Relaxed surfaces of WB (I41/amd)

Miller indices refer to the conventional cell with roughly a = 3.1 Å, c = 16.9 Å. A slab's termination, or an adsorbate's site, needn't be the most stable one. Unless it was free, the lattice is the bulk crystal's, which may come from another functional.

A (001) slab (8 B and 8 W atoms), relaxed in RPBE:
16
Lattice="3.1561 0 0 0 3.1561 0 0 0 30.7224" pbc="T T F"
B 0 2.367 7.595
W 1.578 0.789 8.034
W 0 2.367 9.891
B 1.578 0.789 10.547
B 1.578 2.367 11.638
W 0 0.789 12.326
W 1.578 2.367 14.136
B 0 0.789 14.834
B 1.578 0.789 15.889
W 0 2.367 16.586
W 1.578 0.789 18.397
B 0 2.367 19.085
B 0 0.789 20.175
W 1.578 2.367 20.831
W 0 0.789 22.688
B 1.578 2.367 23.127

A (001) slab with H added as an adsorbate (32 B, 1 H and 32 W atoms), relaxed in RPBE with the first 32 atoms held:
65
Lattice="6.3122 0 0 0 6.3122 0 0 0 30.7224" pbc="T T F"
B 0 2.367 6.345
B 3.156 2.367 6.345
B 0 5.523 6.345
B 3.156 5.523 6.345
W 1.578 0.789 6.784
W 4.734 0.789 6.784
W 1.578 3.945 6.784
W 4.734 3.945 6.784
W 0 2.367 8.641
W 3.156 2.367 8.641
W 0 5.523 8.641
W 3.156 5.523 8.641
B 1.578 0.789 9.297
B 4.734 0.789 9.297
B 1.578 3.945 9.297
B 4.734 3.945 9.297
B 1.578 2.367 10.388
B 4.734 2.367 10.388
B 1.578 5.523 10.388
B 4.734 5.523 10.388
W 0 0.789 11.076
W 3.156 0.789 11.076
W 0 3.945 11.076
W 3.156 3.945 11.076
W 1.578 2.367 12.886
W 4.734 2.367 12.886
W 1.578 5.523 12.886
W 4.734 5.523 12.886
B 0 0.789 13.584
B 3.156 0.789 13.584
B 0 3.945 13.584
B 3.156 3.945 13.584
B 1.577 0.789 14.636
B 4.735 0.789 14.636
B 1.576 3.945 14.639
B 4.736 3.945 14.639
W 0 2.369 15.34
W 3.156 2.372 15.333
W 0 5.521 15.34
W 3.156 5.518 15.333
W 1.594 0.789 17.126
W 4.718 0.789 17.126
W 1.59 3.945 17.154
W 4.722 3.945 17.154
B 0 2.365 17.825
B 0 5.525 17.825
B 3.156 2.372 17.856
B 3.156 5.518 17.856
B 0 0.789 18.87
B 3.156 0.789 18.924
B 0 3.945 18.937
B 3.156 3.945 18.973
W 1.556 2.332 19.576
W 4.756 2.332 19.576
W 1.556 5.558 19.576
W 4.756 5.558 19.576
W 3.156 0.789 21.435
W 0 3.945 21.436
W 3.156 3.945 21.423
W 0 0.789 21.615
B 1.589 2.38 21.877
B 4.723 2.38 21.877
B 1.589 5.51 21.877
B 4.723 5.51 21.877
H 0 0.789 23.33

A (001) slab with H added as an adsorbate (32 B, 1 H and 32 W atoms), relaxed in RPBE with the first 32 atoms held:
65
Lattice="6.3122 0 0 0 6.3122 0 0 0 30.7224" pbc="T T F"
B 0 2.367 6.345
B 3.156 2.367 6.345
B 0 5.523 6.345
B 3.156 5.523 6.345
W 1.578 0.789 6.784
W 4.734 0.789 6.784
W 1.578 3.945 6.784
W 4.734 3.945 6.784
W 0 2.367 8.641
W 3.156 2.367 8.641
W 0 5.523 8.641
W 3.156 5.523 8.641
B 1.578 0.789 9.297
B 4.734 0.789 9.297
B 1.578 3.945 9.297
B 4.734 3.945 9.297
B 1.578 2.367 10.388
B 4.734 2.367 10.388
B 1.578 5.523 10.388
B 4.734 5.523 10.388
W 0 0.789 11.076
W 3.156 0.789 11.076
W 0 3.945 11.076
W 3.156 3.945 11.076
W 1.578 2.367 12.886
W 4.734 2.367 12.886
W 1.578 5.523 12.886
W 4.734 5.523 12.886
B 0 0.789 13.584
B 3.156 0.789 13.584
B 0 3.945 13.584
B 3.156 3.945 13.584
B 1.577 0.79 14.638
B 4.735 0.786 14.638
B 1.578 3.944 14.639
B 4.734 3.946 14.637
W 3.155 2.37 15.333
W 6.311 2.368 15.334
W 0.003 5.521 15.336
W 3.154 5.522 15.334
W 1.577 0.796 17.141
W 4.73 0.792 17.139
W 4.732 3.94 17.144
W 1.584 3.929 17.151
B 0.006 2.364 17.848
B 0 5.525 17.823
B 3.153 5.519 17.826
B 3.152 2.367 17.853
B 3.154 0.79 18.912
B 6.31 0.788 18.916
B 0.003 3.942 18.918
B 3.154 3.943 18.937
W 1.573 2.361 19.625
W 4.739 2.357 19.573
W 1.575 5.534 19.562
W 4.737 5.528 19.562
W 3.214 0.767 21.405
W 3.145 3.934 21.45
W 6.289 3.987 21.402
W 0.021 0.808 21.481
B 1.605 5.515 21.847
B 4.728 2.389 21.873
B 4.751 5.532 21.875
B 1.561 2.365 22.003
H 0.936 1.679 22.97

A (001) slab with OH added as an adsorbate (32 B, 1 H, 1 O and 32 W atoms), relaxed in RPBE with the first 32 atoms held:
66
Lattice="6.3122 0 0 0 6.3122 0 0 0 30.7224" pbc="T T F"
B 0 2.367 6.345
B 3.156 2.367 6.345
B 0 5.523 6.345
B 3.156 5.523 6.345
W 1.578 0.789 6.784
W 4.734 0.789 6.784
W 1.578 3.945 6.784
W 4.734 3.945 6.784
W 0 2.367 8.641
W 3.156 2.367 8.641
W 0 5.523 8.641
W 3.156 5.523 8.641
B 1.578 0.789 9.297
B 4.734 0.789 9.297
B 1.578 3.945 9.297
B 4.734 3.945 9.297
B 1.578 2.367 10.388
B 4.734 2.367 10.388
B 1.578 5.523 10.388
B 4.734 5.523 10.388
W 0 0.789 11.076
W 3.156 0.789 11.076
W 0 3.945 11.076
W 3.156 3.945 11.076
W 1.578 2.367 12.886
W 4.734 2.367 12.886
W 1.578 5.523 12.886
W 4.734 5.523 12.886
B 0 0.789 13.584
B 3.156 0.789 13.584
B 0 3.945 13.584
B 3.156 3.945 13.584
B 1.577 0.79 14.637
B 4.735 0.785 14.639
B 1.577 3.945 14.641
B 4.734 3.947 14.641
W 0.003 2.367 15.334
W 3.152 2.368 15.331
W 0.005 5.523 15.337
W 3.151 5.523 15.334
W 1.582 0.801 17.145
W 4.726 0.796 17.134
W 4.728 3.937 17.148
W 1.588 3.923 17.155
B 0.004 2.365 17.844
B 0.004 5.521 17.812
B 3.156 5.519 17.828
B 3.152 2.367 17.858
B 3.157 0.786 18.907
B 6.309 0.782 18.891
B 0.004 3.94 18.911
B 3.155 3.94 18.941
W 1.565 2.345 19.634
W 4.745 2.35 19.573
W 1.572 5.535 19.565
W 4.752 5.54 19.563
W 0.001 0.789 21.432
W 3.195 0.769 21.382
W 3.159 3.937 21.431
W 6.296 3.97 21.393
B 4.739 2.379 21.873
B 1.599 5.529 21.857
B 4.735 5.514 21.85
B 1.564 2.354 22.163
O 0.991 1.846 23.433
H 1.593 1.214 23.877

A (001) slab with OH added as an adsorbate (32 B, 1 H, 1 O and 32 W atoms), relaxed in RPBE with the first 32 atoms held:
66
Lattice="6.3122 0 0 0 6.3122 0 0 0 30.7224" pbc="T T F"
B 0 2.367 6.345
B 3.156 2.367 6.345
B 0 5.523 6.345
B 3.156 5.523 6.345
W 1.578 0.789 6.784
W 4.734 0.789 6.784
W 1.578 3.945 6.784
W 4.734 3.945 6.784
W 0 2.367 8.641
W 3.156 2.367 8.641
W 0 5.523 8.641
W 3.156 5.523 8.641
B 1.578 0.789 9.297
B 4.734 0.789 9.297
B 1.578 3.945 9.297
B 4.734 3.945 9.297
B 1.578 2.367 10.388
B 4.734 2.367 10.388
B 1.578 5.523 10.388
B 4.734 5.523 10.388
W 0 0.789 11.076
W 3.156 0.789 11.076
W 0 3.945 11.076
W 3.156 3.945 11.076
W 1.578 2.367 12.886
W 4.734 2.367 12.886
W 1.578 5.523 12.886
W 4.734 5.523 12.886
B 0 0.789 13.584
B 3.156 0.789 13.584
B 0 3.945 13.584
B 3.156 3.945 13.584
B 1.577 0.789 14.635
B 4.735 0.789 14.635
B 1.577 3.945 14.639
B 4.735 3.945 14.638
W 0 2.37 15.341
W 3.157 2.373 15.332
W -0.001 5.521 15.341
W 3.155 5.518 15.333
W 1.593 0.79 17.124
W 4.718 0.789 17.123
W 1.592 3.943 17.155
W 4.72 3.947 17.154
B 0 2.362 17.827
B 0.001 5.529 17.826
B 3.154 2.369 17.857
B 3.157 5.521 17.856
B 3.156 0.789 18.927
B 6.311 0.789 18.878
B 0 3.946 18.942
B 3.155 3.945 18.968
W 1.554 2.331 19.581
W 4.752 2.335 19.568
W 1.56 5.558 19.571
W 4.757 5.558 19.575
W 3.164 0.79 21.434
W 0 3.948 21.428
W 3.158 3.946 21.413
W 0.011 0.793 21.809
B 4.719 2.393 21.841
B 1.6 5.503 21.846
B 1.598 2.388 21.864
B 4.721 5.505 21.857
O 6.254 0.772 23.78
H 0.763 1.072 24.199
